Relaxed surfaces of CsTe4Hf10 (P4/mmm)

Miller indices refer to the conventional cell with roughly a = 5.1 Å, c = 15.3 Å. A slab's termination, or an adsorbate's site, needn't be the most stable one. Unless it was free, the lattice is the bulk crystal's, which may come from another functional.

A (001) slab (2 Cs, 20 Hf and 8 Te atoms), relaxed in r2SCAN+rVV10 with the first 20 atoms held:
30
Lattice="7.4796 0 0 0 7.4796 0 0 0 31.1974" pbc="T T F"
Hf 0 0 12.397
Hf 3.74 0 12.366
Hf 0 3.74 12.366
Hf 3.74 3.74 12.397
Hf 1.87 1.87 14.115
Hf 5.61 1.87 14.115
Hf 1.87 5.61 14.115
Hf 5.61 5.61 14.115
Hf 0 0 15.599
Hf 3.74 0 15.599
Hf 0 3.74 15.599
Hf 3.74 3.74 15.599
Hf 1.87 1.87 17.082
Hf 5.61 1.87 17.082
Hf 1.87 5.61 17.082
Hf 5.61 5.61 17.082
Hf 0 0 18.801
Hf 3.74 0 18.831
Hf 0 3.74 18.831
Hf 3.74 3.74 18.801
Cs 0 0 8.399
Te 1.875 1.875 11.027
Te 5.605 1.875 11.027
Te 1.875 5.605 11.027
Te 5.605 5.605 11.027
Te 1.865 1.865 20.171
Te 5.615 1.865 20.171
Te 1.865 5.615 20.171
Te 5.615 5.615 20.171
Cs 3.74 3.74 22.798
